Relaxed surfaces of Sr2AlNbO6 (Fm-3m)

Miller indices refer to the conventional cell with roughly a = 7.8 Å. A slab's termination, or an adsorbate's site, needn't be the most stable one. Unless it was free, the lattice is the bulk crystal's, which may come from another functional.

A (211) slab (14 Al, 14 Nb, 84 O and 28 Sr atoms), relaxed in r2SCAN:
140
Lattice="11.0136 0 0 5.5068 13.4888 0 0 0 26.5562" pbc="T T F"
O 2.891 3.249 7.289
O 8.387 3.247 7.282
O 8.616 9.828 7.378
O 13.489 9.943 7.451
Sr 11.048 9.84 7.627
Sr 8.158 11.998 8.305
O 10.726 12.019 8.331
Sr 14.155 12.064 8.377
Sr 2.749 5.517 8.497
Sr 8.293 5.489 8.53
Nb 8.318 2.076 8.639
O 11.167 5.395 8.643
Nb 2.94 2.125 8.686
O 5.648 5.31 8.698
Al 8.291 8.866 8.734
O 5.564 12.104 8.688
O 7.023 0.749 8.846
Al 13.827 8.897 8.752
O 1.538 0.968 9.055
O 9.881 1.186 9.109
O 4.078 7.698 9.054
O 9.597 7.739 9.109
O 6.91 7.84 9.091
O 12.417 7.893 9.121
O 4.477 1.188 9.177
Al 11.073 13.107 9.647
Nb 5.55 6.701 9.963
Nb 11.066 6.742 10
Al 5.626 13.372 9.991
O 8.113 3.282 10.077
O 2.817 3.379 10.085
O 8.197 10.049 10.069
O 14.103 10.029 10.096
Sr 11.084 3.439 10.196
Sr 5.614 10.171 10.259
Sr 5.555 3.443 10.355
O 12.438 12.344 10.709
O 9.656 5.503 10.83
O 9.698 12.494 10.836
O 4.176 5.585 10.941
O 12.547 5.657 10.884
O 6.962 12.389 10.929
O 15.176 12.487 10.924
O 7.025 5.69 10.963
O 11.196 1.165 11.488
O 5.513 7.944 11.608
Nb 13.754 11.247 11.63
Nb 8.435 11.251 11.632
Al 2.807 4.59 11.742
O 11.016 7.776 11.722
Sr 2.87 1.039 11.78
Sr 8.304 1.035 11.768
O 5.721 1.254 11.762
Al 8.324 4.587 11.756
Sr 8.341 7.867 11.777
Sr 13.82 7.861 11.77
O 9.603 3.301 12.357
O 1.433 3.47 12.429
O 4.121 3.401 12.519
O 6.972 10.11 12.527
O 9.747 10.136 12.517
O 12.489 10.054 12.48
O 6.937 3.573 12.591
O 4.249 10.217 12.561
Nb 11.078 2.244 13.196
Sr 11.075 12.339 13.231
O 2.786 5.637 13.277
O 8.52 5.624 13.297
Sr 5.551 5.746 13.303
Sr 11.103 5.698 13.322
Al 5.582 9.018 13.276
Al 11.089 9.018 13.276
Sr 5.613 12.29 13.25
O 8.378 12.399 13.275
O 13.658 12.413 13.256
Nb 5.593 2.303 13.357
O 9.734 0.974 13.961
O 1.536 1.146 14.033
O 6.915 7.82 13.992
O 4.193 7.927 14.026
O 12.431 7.901 14.036
O 4.225 1.078 14.124
O 9.689 7.982 14.072
O 7.068 1.247 14.195
O 10.95 3.294 14.79
Sr 2.787 3.508 14.773
Sr 8.367 3.512 14.785
Sr 8.358 10.175 14.782
Sr 13.837 10.17 14.775
O 11.162 10.26 14.831
Al 8.357 13.446 14.811
Al 13.854 13.45 14.797
Nb 8.423 6.789 14.923
Nb 13.743 6.785 14.921
O 5.651 10.092 14.944
O 5.475 3.383 15.065
O 7.001 5.549 15.629
O 4.202 5.647 15.623
O 15.153 12.346 15.59
O 6.988 12.451 15.612
O 12.48 5.543 15.716
O 9.631 12.38 15.669
O 12.522 12.534 15.722
O 9.74 5.693 15.844
Sr 11.116 1.105 16.198
Sr 5.55 7.865 16.294
Sr 5.587 1.109 16.356
O 2.84 1.168 16.467
O 8.558 1.266 16.476
O 8.075 8.008 16.456
O 13.981 7.988 16.483
Al 5.539 4.664 16.562
Nb 5.614 11.335 16.59
Nb 11.111 11.294 16.553
Al 11.105 4.93 16.906
O 6.79 3.362 17.444
O 12.193 3.36 17.376
O 9.761 10.144 17.431
O 12.581 10.298 17.444
O 4.119 3.58 17.498
O 4.254 10.197 17.462
O 7.086 10.339 17.498
O 9.648 3.799 17.707
Al 8.351 9.139 17.8
Al 13.887 9.171 17.819
Nb 2.718 2.423 17.867
Nb 8.352 2.472 17.913
O 5.6 5.933 17.865
O 11.01 12.642 17.91
O 5.516 12.727 17.854
Sr 13.885 12.547 18.022
Sr 8.415 12.52 18.055
Sr 3.007 6.038 18.247
Sr 8.023 5.972 18.175
O 11.452 6.018 18.221
Sr 11.13 8.197 18.926
O 8.689 8.093 19.101
O 13.562 8.208 19.175
O 2.766 1.299 19.263
O 8.284 1.301 19.27
